Relaxed surfaces of NiSi (P213)

Miller indices refer to the conventional cell with roughly a = 4.5 Å. A slab's termination, or an adsorbate's site, needn't be the most stable one. Unless it was free, the lattice is the bulk crystal's, which may come from another functional.

A (100) slab with O added as an adsorbate (16 Ni, 1 O and 16 Si atoms), relaxed in RPBE with the first 16 atoms held:
33
Lattice="4.5491 4.5491 0 -4.5491 4.5491 0 0 0 21.7272" pbc="T T F"
Si 0.462 2.651 5.731
Si 0.462 7.2 5.731
Ni -1.776 6.313 5.954
Ni 2.773 6.313 5.954
Si -1.783 4.034 6.351
Si 2.766 4.034 6.351
Ni -4.041 4.987 6.703
Ni 0.508 4.987 6.703
Si 1.813 1.902 8.033
Si 1.813 6.451 8.033
Ni -0.457 2.805 8.067
Ni -0.457 7.354 8.067
Si -0.44 0.482 8.872
Si -0.44 5.031 8.872
Ni -2.728 4.123 8.994
Ni 1.822 4.123 8.994
Ni -1.796 6.403 10.181
Ni 2.713 6.36 10.227
Si 0.458 2.709 10.368
Si 0.45 7.337 10.384
Si 2.673 4.086 11.187
Si -1.829 4.242 11.168
Ni 0.457 5.091 11.167
Ni 0.409 0.53 11.307
Ni -0.565 2.718 12.433
Ni -0.47 7.3 12.542
Si 1.73 6.287 12.908
Ni -2.666 4.028 13.222
Ni 1.719 3.983 13.304
Si 1.42 1.73 13.515
Si -0.485 4.948 13.454
Si 3.874 4.867 13.534
O 0.357 0.98 14.727

A (100) slab with O added as an adsorbate (16 Ni, 1 O and 16 Si atoms), relaxed in RPBE with the first 16 atoms held:
33
Lattice="4.5491 4.5491 0 -4.5491 4.5491 0 0 0 21.7272" pbc="T T F"
Si 0.462 2.651 5.731
Si 0.462 7.2 5.731
Ni -1.776 6.313 5.954
Ni 2.773 6.313 5.954
Si -1.783 4.034 6.351
Si 2.766 4.034 6.351
Ni -4.041 4.987 6.703
Ni 0.508 4.987 6.703
Si 1.813 1.902 8.033
Si 1.813 6.451 8.033
Ni -0.457 2.805 8.067
Ni -0.457 7.354 8.067
Si -0.44 0.482 8.872
Si -0.44 5.031 8.872
Ni -2.728 4.123 8.994
Ni 1.822 4.123 8.994
Ni -1.82 1.843 10.237
Ni -1.836 6.386 10.223
Si 0.455 7.314 10.341
Si 0.421 2.743 10.356
Ni 0.465 5.078 11.147
Ni 0.417 0.513 11.245
Si -1.824 4.163 11.221
Si 2.697 4.165 11.165
Ni -0.514 7.284 12.444
Ni -0.494 2.705 12.535
Si -2.689 6.364 12.708
Si 1.739 6.356 12.94
Ni 1.764 4.051 13.258
Ni -2.671 4.125 13.351
Si -0.427 4.968 13.489
Si 3.937 4.945 13.552
O -4.101 4.756 14.749

A (100) slab (16 Ni and 16 Si atoms), relaxed in RPBE with the first 16 atoms held:
32
Lattice="4.5491 4.5491 0 -4.5491 4.5491 0 0 0 21.7272" pbc="T T F"
Si 0.462 2.651 5.731
Si 0.462 7.2 5.731
Ni -1.776 6.313 5.954
Ni 2.773 6.313 5.954
Si -1.783 4.034 6.351
Si 2.766 4.034 6.351
Ni -4.041 4.987 6.703
Ni 0.508 4.987 6.703
Si 1.813 1.902 8.033
Si 1.813 6.451 8.033
Ni -0.457 2.805 8.067
Ni -0.457 7.354 8.067
Si -0.44 0.482 8.872
Si -0.44 5.031 8.872
Ni -2.728 4.123 8.994
Ni 1.822 4.123 8.994
Ni -1.823 1.849 10.227
Ni -1.823 6.398 10.227
Si 0.439 2.755 10.352
Si 0.439 7.304 10.353
Ni 0.458 0.529 11.158
Si -1.814 4.176 11.192
Si 2.735 4.176 11.193
Ni 0.458 5.078 11.159
Ni -0.513 2.707 12.521
Ni -0.513 7.256 12.521
Si -2.77 6.304 12.881
Si 1.779 6.304 12.882
Ni -2.778 4.033 13.268
Ni 1.771 4.033 13.271
Si -0.465 4.922 13.493
Si 4.084 4.922 13.493

A (100) slab (8 Ni and 8 Si atoms), relaxed in r2SCAN:
16
Lattice="4.4644 0 0 0 4.4644 0 0 0 21.5815" pbc="T T F"
Si 0.452 2.596 6.977
Ni 2.718 1.729 7.202
Si 2.714 3.958 7.584
Ni 0.494 0.428 7.933
Si 1.774 1.864 9.242
Ni 4.012 2.753 9.267
Si 4.035 0.477 10.07
Ni 1.792 4.051 10.18
Ni 2.673 1.819 11.401
Si 0.429 2.71 11.511
Ni 0.453 0.521 12.315
Si 2.691 4.097 12.34
Ni 3.971 2.661 13.648
Si 1.751 1.726 13.998
Ni 1.746 3.962 14.379
Si 4.013 0.364 14.604

A (100) slab with C added as an adsorbate (1 C, 16 Ni and 16 Si atoms), relaxed in r2SCAN with the first 16 atoms held:
33
Lattice="4.4644 4.4644 0 -4.4644 4.4644 0 0 0 21.5815" pbc="T T F"
Si 0.452 2.596 5.727
Si 0.452 7.06 5.727
Ni -1.746 6.194 5.952
Ni 2.718 6.194 5.952
Si -1.751 3.958 6.334
Si 2.714 3.958 6.334
Ni -3.971 4.893 6.683
Ni 0.494 4.893 6.683
Si 1.774 1.864 7.992
Ni -0.453 2.753 8.017
Si 1.774 6.329 7.992
Ni -0.453 7.218 8.017
Si -0.429 0.477 8.82
Si -0.429 4.942 8.82
Ni -2.673 4.051 8.93
Ni 1.792 4.051 8.93
Ni -1.819 6.259 10.08
Ni -1.781 1.82 10.18
Si 0.441 7.165 10.235
Si 0.415 2.725 10.282
Ni 0.423 0.535 11.059
Si 2.679 4.11 11.091
Ni 0.514 4.989 11.124
Si -1.849 4.207 11.161
Ni -0.705 6.973 12.169
Ni -0.512 2.869 12.381
Si 1.514 1.661 12.856
Si 2.033 6.116 12.925
Ni 1.846 3.89 13.191
Ni -2.643 3.982 13.335
Si -0.33 4.978 13.452
C 0.444 6.728 13.813
Si -0.424 8.348 14.087

A (100) slab with C added as an adsorbate (1 C, 16 Ni and 16 Si atoms), relaxed in r2SCAN with the first 16 atoms held:
33
Lattice="4.4644 4.4644 0 -4.4644 4.4644 0 0 0 21.5815" pbc="T T F"
Si 0.452 2.596 5.727
Si 0.452 7.06 5.727
Ni -1.746 6.194 5.952
Ni 2.718 6.194 5.952
Si -1.751 3.958 6.334
Si 2.714 3.958 6.334
Ni -3.971 4.893 6.683
Ni 0.494 4.893 6.683
Si 1.774 1.864 7.992
Ni -0.453 2.753 8.017
Si 1.774 6.329 7.992
Ni -0.453 7.218 8.017
Si -0.429 0.477 8.82
Si -0.429 4.942 8.82
Ni -2.673 4.051 8.93
Ni 1.792 4.051 8.93
Ni -1.791 6.279 10.154
Ni 2.65 6.276 10.188
Si 0.423 7.181 10.244
Si 0.421 2.717 10.257
Ni 0.448 0.502 11.042
Si -1.776 4.117 11.082
Si 2.677 4.075 11.067
Ni 0.425 4.995 11.08
Ni -0.487 2.653 12.406
Ni -0.493 7.219 12.39
Si 1.739 1.784 12.632
Si 1.938 6.267 12.614
Ni 1.658 3.986 13.11
Ni -2.752 4.054 13.117
C 0.382 5.555 13.17
Si 3.988 4.872 13.383
Si -0.707 4.38 13.98

A (100) slab with C added as an adsorbate (1 C, 16 Ni and 16 Si atoms), relaxed in r2SCAN with the first 16 atoms held:
33
Lattice="4.4644 4.4644 0 -4.4644 4.4644 0 0 0 21.5815" pbc="T T F"
Si 0.452 2.596 5.727
Si 0.452 7.06 5.727
Ni -1.746 6.194 5.952
Ni 2.718 6.194 5.952
Si -1.751 3.958 6.334
Si 2.714 3.958 6.334
Ni -3.971 4.893 6.683
Ni 0.494 4.893 6.683
Si 1.774 1.864 7.992
Ni -0.453 2.753 8.017
Si 1.774 6.329 7.992
Ni -0.453 7.218 8.017
Si -0.429 0.477 8.82
Si -0.429 4.942 8.82
Ni -2.673 4.051 8.93
Ni 1.792 4.051 8.93
Ni -1.764 6.285 10.09
Ni -1.807 1.82 10.197
Si 0.47 2.701 10.296
Si 0.413 7.189 10.288
Ni 0.378 0.51 11.037
Si 2.628 4.02 11.104
Si -1.828 4.194 11.099
Ni 0.463 5.016 11.118
Ni -0.503 2.803 12.363
Ni -0.482 7.253 12.488
Si 1.793 6.404 12.682
Ni -2.721 4.223 13.144
Si -0.486 0.55 13.297
Ni 1.812 4.149 13.256
Si -0.248 4.869 13.426
C -1.647 5.908 13.678
Si 1.197 2.051 14.126

A (100) slab with O added as an adsorbate (16 Ni, 1 O and 16 Si atoms), relaxed in r2SCAN with the first 16 atoms held:
33
Lattice="4.4644 4.4644 0 -4.4644 4.4644 0 0 0 21.5815" pbc="T T F"
Si 0.452 2.596 5.727
Si 0.452 7.06 5.727
Ni -1.746 6.194 5.952
Ni 2.718 6.194 5.952
Si -1.751 3.958 6.334
Si 2.714 3.958 6.334
Ni -3.971 4.893 6.683
Ni 0.494 4.893 6.683
Si 1.774 1.864 7.992
Ni -0.453 2.753 8.017
Si 1.774 6.329 7.992
Ni -0.453 7.218 8.017
Si -0.429 0.477 8.82
Si -0.429 4.942 8.82
Ni -2.673 4.051 8.93
Ni 1.792 4.051 8.93
Ni -1.767 1.823 10.094
Ni -1.806 6.251 10.148
Si 0.436 2.737 10.29
Si 0.445 7.13 10.275
Ni 0.45 0.529 11.073
Si -1.834 4.013 11.083
Si 2.675 4.15 11.065
Ni 0.407 4.985 11.197
Ni -0.545 7.123 12.323
Ni -0.469 2.694 12.416
Si 1.692 1.7 12.804
Ni 1.84 3.949 13.078
Ni -2.774 3.904 13.165
Si 3.991 4.842 13.315
Si -0.661 4.782 13.379
Si 1.419 6.162 13.372
O 0.403 5.375 14.55

A (100) slab with O added as an adsorbate (16 Ni, 1 O and 16 Si atoms), relaxed in r2SCAN with the first 16 atoms held:
33
Lattice="4.4644 4.4644 0 -4.4644 4.4644 0 0 0 21.5815" pbc="T T F"
Si 0.452 2.596 5.727
Si 0.452 7.06 5.727
Ni -1.746 6.194 5.952
Ni 2.718 6.194 5.952
Si -1.751 3.958 6.334
Si 2.714 3.958 6.334
Ni -3.971 4.893 6.683
Ni 0.494 4.893 6.683
Si 1.774 1.864 7.992
Ni -0.453 2.753 8.017
Si 1.774 6.329 7.992
Ni -0.453 7.218 8.017
Si -0.429 0.477 8.82
Si -0.429 4.942 8.82
Ni -2.673 4.051 8.93
Ni 1.792 4.051 8.93
Ni -1.802 6.273 10.142
Ni -1.79 1.813 10.155
Si 0.444 7.184 10.249
Si 0.412 2.699 10.265
Ni 0.411 0.505 11.141
Si -1.784 4.084 11.115
Si 2.652 4.083 11.064
Ni 0.461 4.989 11.051
Ni -0.498 7.15 12.326
Ni -0.481 2.654 12.411
Si -2.639 6.246 12.578
Si 1.701 6.234 12.833
Ni 1.731 3.971 13.117
Ni -2.623 4.049 13.205
Si -0.421 4.873 13.345
Si 3.859 4.856 13.406
O -4.011 4.648 14.573

A (100) slab (16 Ni and 16 Si atoms), relaxed in r2SCAN with the first 16 atoms held:
32
Lattice="4.4644 4.4644 0 -4.4644 4.4644 0 0 0 21.5815" pbc="T T F"
Si 0.452 2.596 5.727
Si 0.452 7.06 5.727
Ni -1.746 6.194 5.952
Ni 2.718 6.194 5.952
Si -1.751 3.958 6.334
Si 2.714 3.958 6.334
Ni -3.971 4.893 6.683
Ni 0.494 4.893 6.683
Si 1.774 1.864 7.992
Ni -0.453 2.753 8.017
Si 1.774 6.329 7.992
Ni -0.453 7.218 8.017
Si -0.429 0.477 8.82
Si -0.429 4.942 8.82
Ni -2.673 4.051 8.93
Ni 1.792 4.051 8.93
Ni -1.793 1.819 10.146
Ni -1.793 6.283 10.145
Si 0.428 2.708 10.259
Si 0.428 7.173 10.259
Ni 0.454 0.52 11.063
Si -1.775 4.096 11.09
Si 2.689 4.096 11.089
Ni 0.454 4.984 11.063
Ni -0.499 2.652 12.395
Ni -0.499 7.117 12.394
Si -2.718 6.182 12.754
Si 1.746 6.182 12.755
Ni -2.724 3.954 13.129
Ni 1.739 3.953 13.126
Si -0.455 4.822 13.352
Si 4.009 4.821 13.352

A (201) slab (20 Ni and 20 Si atoms), relaxed in r2SCAN:
40
Lattice="4.4644 0 0 0 9.9828 0 0 0 22.5775" pbc="T T F"
Si 2.637 3.417 7.024
Si 1.802 0.853 7.126
Ni 1.705 8.457 7.227
Si 3.97 9.249 7.223
Ni 2.659 5.757 7.335
Si 0.386 6.572 7.388
Ni 0.461 4.252 7.526
Ni 4.01 1.647 7.678
Si 2.713 7.424 8.931
Ni 1.764 2.381 9.09
Ni 2.732 9.798 9.234
Si 1.805 4.797 9.25
Si 4.003 3.23 9.361
Si 0.47 0.53 9.517
Ni 0.459 8.164 9.466
Ni 4.026 5.623 9.637
Si 2.688 1.412 10.991
Ni 1.825 6.382 11.005
Ni 2.689 3.792 11.222
Si 1.84 8.798 11.192
Ni 0.457 2.198 11.355
Si 4.072 7.174 11.385
Si 0.456 4.577 11.586
Ni 4.057 9.59 11.573
Ni 1.794 0.366 12.94
Si 2.703 5.46 13.06
Ni 2.691 7.808 13.111
Si 1.771 2.76 13.217
Si 4.038 1.193 13.327
Ni 0.5 6.174 13.344
Ni 3.996 3.609 13.487
Si 0.481 8.548 13.646
Ni 1.777 4.343 14.9
Ni 2.693 1.738 15.052
Ni 0.426 0.233 15.242
Si 2.618 9.401 15.19
Si 1.738 6.723 15.354
Ni 3.937 7.515 15.351
Si 4.034 5.137 15.452
Si 0.405 2.573 15.554

A (201) slab with C added as an adsorbate (1 C, 40 Ni and 40 Si atoms), relaxed in r2SCAN with the first 40 atoms held:
81
Lattice="8.9289 0 0 0 9.9828 0 0 0 22.5775" pbc="T T F"
Si 2.637 3.417 5.774
Si 7.102 3.417 5.774
Si 1.802 0.853 5.876
Si 6.266 0.853 5.876
Ni 1.705 8.457 5.977
Ni 6.169 8.457 5.977
Si 3.97 9.249 5.973
Si 8.434 9.249 5.973
Ni 2.659 5.757 6.085
Ni 7.123 5.757 6.085
Si 0.386 6.572 6.138
Si 4.85 6.572 6.138
Ni 0.461 4.252 6.276
Ni 4.926 4.252 6.276
Ni 4.01 1.647 6.428
Ni 8.474 1.647 6.428
Si 2.713 7.424 7.681
Si 7.178 7.424 7.681
Ni 1.764 2.381 7.84
Ni 6.229 2.381 7.84
Si 1.805 4.797 8
Si 6.27 4.797 8
Ni 2.732 9.798 7.984
Ni 7.197 9.798 7.984
Si 4.003 3.23 8.111
Si 8.468 3.23 8.111
Ni 0.459 8.164 8.216
Ni 4.923 8.164 8.216
Si 0.47 0.53 8.267
Si 4.935 0.53 8.267
Ni 4.026 5.623 8.387
Ni 8.49 5.623 8.387
Si 2.688 1.412 9.741
Si 7.152 1.412 9.741
Ni 1.825 6.382 9.755
Ni 6.29 6.382 9.755
Si 1.84 8.798 9.942
Si 6.304 8.798 9.942
Ni 2.689 3.792 9.972
Ni 7.154 3.792 9.972
Ni 0.455 2.201 10.121
Ni 4.921 2.204 10.102
Si 4.066 7.18 10.13
Si 8.543 7.166 10.144
Si 4.92 4.585 10.341
Ni 4.058 9.592 10.323
Ni 8.52 9.595 10.315
Si 0.447 4.588 10.374
Ni 1.821 0.371 11.697
Ni 6.248 0.373 11.682
Si 2.694 5.448 11.759
Si 7.151 5.44 11.814
Ni 7.15 7.79 11.844
Ni 2.682 7.784 11.877
Si 1.781 2.77 11.966
Si 6.226 2.763 11.966
Si 4.05 1.209 12.077
Si 8.51 1.186 12.083
Ni 4.949 6.197 12.085
Ni 0.463 6.188 12.151
Ni 3.995 3.633 12.267
Ni 8.459 3.578 12.262
Si 0.475 8.57 12.341
Si 4.958 8.556 12.377
Ni 1.764 4.38 13.612
Ni 6.182 4.362 13.661
Ni 2.7 1.747 13.811
Ni 7.15 1.723 13.787
Ni 0.438 0.215 13.985
Ni 4.897 0.235 13.999
Si 2.635 9.43 13.956
Si 7.071 9.424 13.973
Si 6.225 6.739 14.097
Si 1.909 6.89 14.098
Ni 3.998 7.57 14.135
Ni 8.408 7.621 14.089
Si 4.024 5.193 14.199
Si 4.86 2.559 14.311
C 0.452 5.874 14.316
Si 0.5 2.454 14.413
Si 8.249 4.472 14.563

A (201) slab with C added as an adsorbate (1 C, 40 Ni and 40 Si atoms), relaxed in r2SCAN with the first 40 atoms held:
81
Lattice="8.9289 0 0 0 9.9828 0 0 0 22.5775" pbc="T T F"
Si 2.637 3.417 5.774
Si 7.102 3.417 5.774
Si 1.802 0.853 5.876
Si 6.266 0.853 5.876
Ni 1.705 8.457 5.977
Ni 6.169 8.457 5.977
Si 3.97 9.249 5.973
Si 8.434 9.249 5.973
Ni 2.659 5.757 6.085
Ni 7.123 5.757 6.085
Si 0.386 6.572 6.138
Si 4.85 6.572 6.138
Ni 0.461 4.252 6.276
Ni 4.926 4.252 6.276
Ni 4.01 1.647 6.428
Ni 8.474 1.647 6.428
Si 2.713 7.424 7.681
Si 7.178 7.424 7.681
Ni 1.764 2.381 7.84
Ni 6.229 2.381 7.84
Si 1.805 4.797 8
Si 6.27 4.797 8
Ni 2.732 9.798 7.984
Ni 7.197 9.798 7.984
Si 4.003 3.23 8.111
Si 8.468 3.23 8.111
Ni 0.459 8.164 8.216
Ni 4.923 8.164 8.216
Si 0.47 0.53 8.267
Si 4.935 0.53 8.267
Ni 4.026 5.623 8.387
Ni 8.49 5.623 8.387
Si 2.688 1.412 9.741
Si 7.152 1.412 9.741
Ni 1.825 6.382 9.755
Ni 6.29 6.382 9.755
Si 1.84 8.798 9.942
Si 6.304 8.798 9.942
Ni 2.689 3.792 9.972
Ni 7.154 3.792 9.972
Ni 0.449 2.226 10.144
Ni 4.928 2.206 10.111
Si 4.063 7.181 10.115
Si 8.531 7.178 10.13
Si 4.913 4.584 10.338
Ni 4.054 9.592 10.311
Ni 8.521 9.594 10.312
Si 0.448 4.579 10.407
Ni 1.796 0.362 11.684
Ni 6.248 0.374 11.67
Si 7.14 5.409 11.771
Si 2.679 5.454 11.789
Ni 2.686 7.787 11.855
Ni 7.142 7.791 11.863
Si 1.804 2.739 11.973
Si 6.25 2.783 11.984
Si 4.041 1.199 12.064
Si 8.51 1.193 12.087
Ni 0.45 6.188 12.115
Ni 4.953 6.219 12.062
Ni 3.987 3.615 12.238
Si 0.474 8.545 12.343
Si 4.934 8.564 12.345
Ni 8.524 3.629 12.477
Ni 6.06 4.42 13.607
Ni 1.918 4.321 13.679
Ni 2.695 1.674 13.815
Ni 7.126 1.67 13.776
Si 2.602 9.364 13.893
Si 7.062 9.392 13.918
Ni 0.421 0.154 13.992
Ni 4.88 0.205 13.979
Si 1.759 6.749 14.061
Si 6.133 6.848 14.101
Ni 3.944 7.56 14.104
Ni 8.412 7.555 14.113
Si 3.99 5.227 14.186
Si 4.872 2.529 14.275
Si 8.083 5.366 14.262
Si 0.543 2.312 14.534
C 0.295 4.055 14.665

A (201) slab (40 Ni and 40 Si atoms), relaxed in r2SCAN with the first 40 atoms held:
80
Lattice="8.9289 0 0 0 9.9828 0 0 0 22.5775" pbc="T T F"
Si 2.637 3.417 5.774
Si 7.102 3.417 5.774
Si 1.802 0.853 5.876
Si 6.266 0.853 5.876
Ni 1.705 8.457 5.977
Ni 6.169 8.457 5.977
Si 3.97 9.249 5.973
Si 8.434 9.249 5.973
Ni 2.659 5.757 6.085
Ni 7.123 5.757 6.085
Si 0.386 6.572 6.138
Si 4.85 6.572 6.138
Ni 0.461 4.252 6.276
Ni 4.926 4.252 6.276
Ni 4.01 1.647 6.428
Ni 8.474 1.647 6.428
Si 2.713 7.424 7.681
Si 7.178 7.424 7.681
Ni 1.764 2.381 7.84
Ni 6.229 2.381 7.84
Si 1.805 4.797 8
Si 6.27 4.797 8
Ni 2.732 9.798 7.984
Ni 7.197 9.798 7.984
Si 4.003 3.23 8.111
Si 8.468 3.23 8.111
Ni 0.459 8.164 8.216
Ni 4.923 8.164 8.216
Si 0.47 0.53 8.267
Si 4.935 0.53 8.267
Ni 4.026 5.623 8.387
Ni 8.49 5.623 8.387
Si 2.688 1.412 9.741
Si 7.152 1.412 9.741
Ni 1.825 6.382 9.755
Ni 6.29 6.382 9.755
Si 1.84 8.798 9.942
Si 6.304 8.798 9.942
Ni 2.689 3.792 9.972
Ni 7.154 3.792 9.972
Ni 0.457 2.198 10.107
Ni 4.92 2.198 10.106
Si 4.072 7.174 10.134
Si 8.537 7.173 10.134
Si 0.456 4.577 10.337
Si 4.92 4.577 10.336
Ni 4.056 9.588 10.322
Ni 8.521 9.589 10.322
Ni 1.792 0.366 11.689
Ni 6.256 0.367 11.687
Si 2.703 5.458 11.806
Si 7.166 5.458 11.81
Ni 2.69 7.808 11.859
Ni 7.156 7.808 11.86
Si 1.771 2.758 11.967
Si 6.235 2.76 11.966
Si 4.037 1.191 12.078
Si 8.501 1.192 12.078
Ni 0.5 6.173 12.093
Ni 4.964 6.174 12.09
Ni 3.995 3.606 12.239
Ni 8.46 3.608 12.241
Si 0.479 8.549 12.396
Si 4.946 8.55 12.395
Ni 1.78 4.343 13.647
Ni 6.234 4.343 13.649
Ni 2.692 1.737 13.8
Ni 7.157 1.735 13.799
Si 2.616 9.4 13.938
Si 7.081 9.399 13.937
Ni 0.425 0.232 13.993
Ni 4.891 0.232 13.993
Si 1.739 6.725 14.098
Si 6.2 6.721 14.103
Ni 3.937 7.514 14.098
Ni 8.4 7.511 14.101
Si 4.034 5.137 14.197
Si 8.497 5.134 14.204
Si 0.404 2.574 14.308
Si 4.868 2.569 14.307

A (201) slab with O added as an adsorbate (40 Ni, 1 O and 40 Si atoms), relaxed in r2SCAN with the first 40 atoms held:
81
Lattice="8.9289 0 0 0 9.9828 0 0 0 22.5775" pbc="T T F"
Si 2.637 3.417 5.774
Si 7.102 3.417 5.774
Si 1.802 0.853 5.876
Si 6.266 0.853 5.876
Ni 1.705 8.457 5.977
Ni 6.169 8.457 5.977
Si 3.97 9.249 5.973
Si 8.434 9.249 5.973
Ni 2.659 5.757 6.085
Ni 7.123 5.757 6.085
Si 0.386 6.572 6.138
Si 4.85 6.572 6.138
Ni 0.461 4.252 6.276
Ni 4.926 4.252 6.276
Ni 4.01 1.647 6.428
Ni 8.474 1.647 6.428
Si 2.713 7.424 7.681
Si 7.178 7.424 7.681
Ni 1.764 2.381 7.84
Ni 6.229 2.381 7.84
Si 1.805 4.797 8
Si 6.27 4.797 8
Ni 2.732 9.798 7.984
Ni 7.197 9.798 7.984
Si 4.003 3.23 8.111
Si 8.468 3.23 8.111
Ni 0.459 8.164 8.216
Ni 4.923 8.164 8.216
Si 0.47 0.53 8.267
Si 4.935 0.53 8.267
Ni 4.026 5.623 8.387
Ni 8.49 5.623 8.387
Si 2.688 1.412 9.741
Si 7.152 1.412 9.741
Ni 1.825 6.382 9.755
Ni 6.29 6.382 9.755
Si 1.84 8.798 9.942
Si 6.304 8.798 9.942
Ni 2.689 3.792 9.972
Ni 7.154 3.792 9.972
Ni 0.46 2.203 10.117
Ni 4.912 2.193 10.095
Si 4.067 7.182 10.129
Si 8.542 7.17 10.14
Si 4.919 4.578 10.326
Ni 4.052 9.589 10.327
Ni 8.528 9.579 10.314
Si 0.457 4.575 10.357
Ni 1.785 0.376 11.7
Ni 6.253 0.374 11.674
Si 7.146 5.438 11.757
Si 2.719 5.463 11.768
Si 6.23 2.754 11.946
Ni 2.693 7.811 11.872
Ni 7.178 7.797 11.875
Si 1.761 2.788 11.989
Si 4.023 1.201 12.08
Si 8.503 1.173 12.06
Ni 0.481 6.138 12.138
Ni 4.972 6.201 12.077
Ni 4.016 3.598 12.222
Ni 8.452 3.605 12.288
Si 0.485 8.55 12.42
Si 4.967 8.563 12.368
Ni 1.94 4.437 13.627
Ni 6.173 4.363 13.606
Ni 7.157 1.715 13.761
Ni 2.666 1.767 13.822
Si 2.628 9.422 13.941
Si 7.097 9.392 13.931
Ni 4.898 0.235 13.978
Ni 0.432 0.262 14.011
Si 1.808 6.813 14.047
Si 6.21 6.725 14.124
Ni 8.422 7.464 14.13
Ni 3.999 7.574 14.109
Si 4.067 5.208 14.195
Si 8.305 5.159 14.18
Si 0.401 2.58 14.33
Si 4.876 2.56 14.279
O 0.193 4.061 15.199

A (201) slab with O added as an adsorbate (40 Ni, 1 O and 40 Si atoms), relaxed in r2SCAN with the first 40 atoms held:
81
Lattice="8.9289 0 0 0 9.9828 0 0 0 22.5775" pbc="T T F"
Si 2.637 3.417 5.774
Si 7.102 3.417 5.774
Si 1.802 0.853 5.876
Si 6.266 0.853 5.876
Ni 1.705 8.457 5.977
Ni 6.169 8.457 5.977
Si 3.97 9.249 5.973
Si 8.434 9.249 5.973
Ni 2.659 5.757 6.085
Ni 7.123 5.757 6.085
Si 0.386 6.572 6.138
Si 4.85 6.572 6.138
Ni 0.461 4.252 6.276
Ni 4.926 4.252 6.276
Ni 4.01 1.647 6.428
Ni 8.474 1.647 6.428
Si 2.713 7.424 7.681
Si 7.178 7.424 7.681
Ni 1.764 2.381 7.84
Ni 6.229 2.381 7.84
Si 1.805 4.797 8
Si 6.27 4.797 8
Ni 2.732 9.798 7.984
Ni 7.197 9.798 7.984
Si 4.003 3.23 8.111
Si 8.468 3.23 8.111
Ni 0.459 8.164 8.216
Ni 4.923 8.164 8.216
Si 0.47 0.53 8.267
Si 4.935 0.53 8.267
Ni 4.026 5.623 8.387
Ni 8.49 5.623 8.387
Si 2.688 1.412 9.741
Si 7.152 1.412 9.741
Ni 1.825 6.382 9.755
Ni 6.29 6.382 9.755
Si 1.84 8.798 9.942
Si 6.304 8.798 9.942
Ni 2.689 3.792 9.972
Ni 7.154 3.792 9.972
Ni 0.445 2.192 10.099
Ni 4.931 2.197 10.115
Si 4.084 7.178 10.127
Si 8.543 7.17 10.15
Si 0.453 4.586 10.339
Si 4.931 4.584 10.338
Ni 4.062 9.6 10.316
Ni 8.515 9.585 10.336
Ni 1.798 0.324 11.696
Ni 6.248 0.37 11.7
Si 2.718 5.441 11.748
Ni 2.716 7.798 11.829
Si 1.782 2.7 11.93
Si 7.171 5.47 11.85
Ni 7.135 7.786 11.851
Si 6.239 2.808 11.989
Si 4.04 1.196 12.076
Si 8.502 1.193 12.081
Ni 0.529 6.186 12.139
Ni 4.939 6.185 12.119
Ni 4.02 3.606 12.221
Ni 8.486 3.608 12.215
Si 0.473 8.527 12.448
Si 4.918 8.559 12.448
Ni 1.852 4.269 13.56
Ni 2.696 1.728 13.799
Ni 7.173 1.8 13.797
Ni 6.339 4.414 13.751
Ni 0.413 0.268 14.004
Ni 4.856 0.278 14.014
Si 2.568 9.404 13.987
Si 7.028 9.516 14.005
Si 1.77 6.518 14.149
Si 6.112 6.759 14.142
Ni 3.824 7.507 14.135
Ni 8.205 7.707 14.144
Si 4.023 5.118 14.207
Si 4.856 2.628 14.307
Si 0.458 2.567 14.384
Si 8.583 4.881 14.353
O 0.37 6.275 15.165
